Relaxed structures from a DFT study of AlCl3 adsorbed on hydroxylated monoclinic HfO2(-111), with 2.3 terminal OH and 2.3 bridging OH per nm²

They can include metastable forms and reference structures, such as a clean host or a free molecule. Learned potentials proposed many of the starting structures, and made any amorphous part.

A slab (AlCl3H12Hf36O78), relaxed in r2SCAN+rVV10 with the first 45 atoms held:
130
Lattice="11.8704 0 0 -4.9449 11.0328 0 0 0 32" pbc="T T F"
H 5.751 0.775 5.004
H 0.148 4.439 5
H 6.411 8.122 5.001
O 6.536 0.742 5.556
O 0.933 4.409 5.553
O 7.196 8.091 5.554
H 7.313 2.317 5.789
H 1.708 5.995 5.787
H -3.897 9.674 5.787
O 7.827 3.063 6.194
O 2.221 6.74 6.193
O -3.384 10.418 6.194
O 10.59 0.437 6.717
O 4.985 4.115 6.717
O -0.62 7.793 6.717
O 4.18 0.523 6.891
O -1.425 4.201 6.891
O 4.84 7.878 6.891
O 1.743 1.992 7.309
Hf 9.5 2.307 7.263
O 8.008 5.67 7.308
Hf 3.895 5.984 7.263
O 2.403 9.348 7.307
Hf -1.71 9.662 7.263
Hf 6.26 0.164 7.485
O 8.253 0.694 7.528
Hf 3.756 2.563 7.468
Hf 0.655 3.841 7.484
O 2.648 4.372 7.528
Hf -1.849 6.241 7.467
Hf 6.92 7.519 7.484
O -2.957 8.05 7.527
Hf 4.416 9.918 7.467
Hf 0.508 0.409 7.787
Hf 6.774 4.087 7.787
Hf 1.168 7.764 7.787
O 5.817 2.115 8.188
O 0.213 5.793 8.187
O 6.478 9.47 8.187
O -0.555 2.245 8.378
O 5.71 5.923 8.378
O 0.104 9.6 8.378
O 8.502 3.201 8.729
O 2.897 6.879 8.728
O -2.708 10.556 8.728
O 3.699 2.771 9.431
O -1.909 6.447 9.437
O 4.366 10.121 9.438
O 6.613 0.144 9.79
O 1.005 3.828 9.784
O 7.283 7.514 9.801
O 0.21 0.291 9.946
O 6.469 3.978 9.934
O 0.86 7.661 9.944
Hf 5.494 1.978 10.292
Hf -0.121 5.66 10.31
Hf 6.151 9.332 10.294
Hf -0.265 2.279 10.543
Hf 5.998 5.959 10.539
O 4.22 0.418 10.596
O -1.384 4.083 10.613
O 4.884 7.772 10.609
Hf 0.387 9.639 10.579
O 9.629 1.667 10.675
Hf 8.512 3.476 10.747
O 4.025 5.368 10.677
Hf 2.898 7.178 10.748
O -1.593 9.039 10.697
Hf -2.687 10.865 10.749
Hf 8.357 0.114 10.991
Hf 2.755 3.808 10.974
Hf -2.826 7.452 11.002
O 1.771 1.806 11.345
O 8.036 5.455 11.347
O 2.428 9.154 11.354
O 7.229 1.943 11.498
O 1.63 5.636 11.491
O -3.969 9.306 11.548
O 4.559 3.017 11.837
O -1.072 6.653 11.871
O 5.219 10.333 11.866
O -0.282 2.534 12.573
O 6.007 6.247 12.573
O 0.375 9.934 12.603
O 8.787 3.493 12.905
O 3.209 7.194 12.908
O -2.392 10.922 12.923
O 2.427 3.69 13.06
O -3.206 7.302 13.107
O 3.096 11.026 13.082
Hf 1.471 1.702 13.504
Hf 7.755 5.331 13.47
Hf 2.107 9.049 13.499
Hf -3.599 9.301 13.702
O 5.592 1.411 13.775
Hf 7.588 1.915 13.827
Hf 4.495 3.236 13.795
O -0.012 5.057 13.763
Hf 1.971 5.609 13.809
Hf 5.158 10.567 13.826
Hf -1.121 6.869 13.89
O 0.902 7.448 13.935
O 6.294 8.735 13.858
O 0.262 0.083 14.005
Hf -1.264 3.454 14.045
O 6.515 3.785 14.045
Hf 4.975 7.154 14.008
Hf -0.616 10.869 14.141
O -1.577 8.924 14.296
O 9.675 1.554 14.413
O 4.071 5.268 14.426
O 3.259 1.744 14.527
O 9.495 5.266 14.546
O 3.923 9.019 14.549
O 0.417 2.708 15.095
O 1.129 10.057 15.077
O 6.632 6.348 15.162
H 0.931 3.452 15.51
H 1.621 10.771 15.551
O 1.711 4.996 15.721
O 7.326 1.364 15.758
H 6.403 5.637 15.773
O -3.686 8.621 15.764
H 7.5 7.938 15.883
H 8.103 1.34 16.323
H 2.474 4.98 16.303
Cl -0.86 7.082 16.613
Cl -1.492 10.727 16.715
Al -2.305 8.692 16.873
Cl -3.067 8.485 18.832

A slab (H12Hf36O78), relaxed in r2SCAN+rVV10 with the first 45 atoms held:
126
Lattice="11.8704 0 0 -4.9449 11.0328 0 0 0 28" pbc="T T F"
H 5.751 0.775 5.004
H 0.148 4.439 5
H 6.411 8.122 5.001
O 6.536 0.742 5.556
O 0.933 4.409 5.553
O 7.196 8.091 5.554
H 7.313 2.317 5.789
H 1.708 5.995 5.787
H -3.897 9.674 5.787
O 7.827 3.063 6.194
O 2.221 6.74 6.193
O -3.384 10.418 6.194
O 10.59 0.437 6.717
O 4.985 4.115 6.717
O -0.62 7.793 6.717
O 4.18 0.523 6.891
O -1.425 4.201 6.891
O 4.84 7.878 6.891
O 1.743 1.992 7.309
Hf 9.5 2.307 7.263
O 8.008 5.67 7.308
Hf 3.895 5.984 7.263
O 2.403 9.348 7.307
Hf -1.71 9.662 7.263
Hf 6.26 0.164 7.485
O 8.253 0.694 7.528
Hf 3.756 2.563 7.468
Hf 0.655 3.841 7.484
O 2.648 4.372 7.528
Hf -1.849 6.241 7.467
Hf 6.92 7.519 7.484
O -2.957 8.05 7.527
Hf 4.416 9.918 7.467
Hf 0.508 0.409 7.787
Hf 6.774 4.087 7.787
Hf 1.168 7.764 7.787
O 5.817 2.115 8.188
O 0.213 5.793 8.187
O 6.478 9.47 8.187
O -0.555 2.245 8.378
O 5.71 5.923 8.378
O 0.104 9.6 8.378
O 8.502 3.201 8.729
O 2.897 6.879 8.728
O -2.708 10.556 8.728
O 3.712 2.779 9.443
O -1.897 6.463 9.427
O 4.353 10.129 9.435
O 6.626 0.169 9.805
O 1.018 3.818 9.8
O 7.272 7.516 9.773
O 0.202 0.307 9.946
O 6.466 3.968 9.95
O 0.866 7.656 9.937
Hf 5.495 1.98 10.299
Hf -0.108 5.651 10.29
Hf 6.152 9.332 10.283
Hf 5.997 5.961 10.537
Hf 0.393 9.642 10.542
O 4.221 0.416 10.57
Hf -0.283 2.286 10.597
O -1.384 4.093 10.56
O 4.877 7.761 10.592
O 9.611 1.68 10.691
Hf 8.521 3.515 10.739
O 4.027 5.336 10.71
O -1.569 9.049 10.704
Hf 2.906 7.156 10.754
Hf -2.703 10.864 10.757
Hf 8.362 0.114 11.01
Hf 2.748 3.779 11.005
Hf -2.845 7.491 10.966
O 8.035 5.504 11.314
O 1.758 1.796 11.376
O 2.423 9.132 11.353
O 1.623 5.621 11.512
O -3.974 9.318 11.491
O 7.241 1.964 11.578
O -1.05 6.672 11.835
O 5.189 10.319 11.836
O 4.534 2.902 11.894
O -0.291 2.584 12.621
O 6 6.255 12.558
O 0.429 10.023 12.573
O 8.871 3.6 12.839
O 3.194 7.185 12.923
O -2.382 10.886 12.922
O 2.426 3.669 13.102
O -3.155 7.373 13.054
O 3.041 10.986 13.116
Hf 1.428 1.702 13.523
Hf 7.76 5.4 13.464
Hf 2.162 9.036 13.489
Hf 7.692 2.024 13.753
Hf 4.515 3.222 13.841
O 6.506 3.821 13.832
O -0.041 5.069 13.823
Hf 1.957 5.587 13.826
Hf -1.102 6.898 13.793
O 6.289 8.708 13.751
Hf -3.599 9.292 13.81
Hf 5.167 10.507 13.791
O 0.257 0.073 14.002
Hf 5.013 7.124 14.041
O 0.906 7.459 14.009
O 5.744 1.437 14.14
Hf -0.584 10.853 14.052
O 9.711 1.436 14.158
Hf -1.374 3.47 14.195
O 4.073 5.228 14.423
O -1.515 8.966 14.436
O 3.273 1.664 14.547
O -2.357 5.444 14.57
O 3.929 8.968 14.576
O 0.39 2.698 15.142
O 6.696 6.357 15.098
O 1.03 9.94 15.145
O 8.624 3.062 15.441
H 7.215 7.108 15.492
H 0.904 3.435 15.553
O -3.878 8.658 15.726
H 0.751 9.194 15.687
O 1.725 5.044 15.769
H 8.19 3.809 15.869
H 2.536 4.993 16.282
H -3.089 8.621 16.273
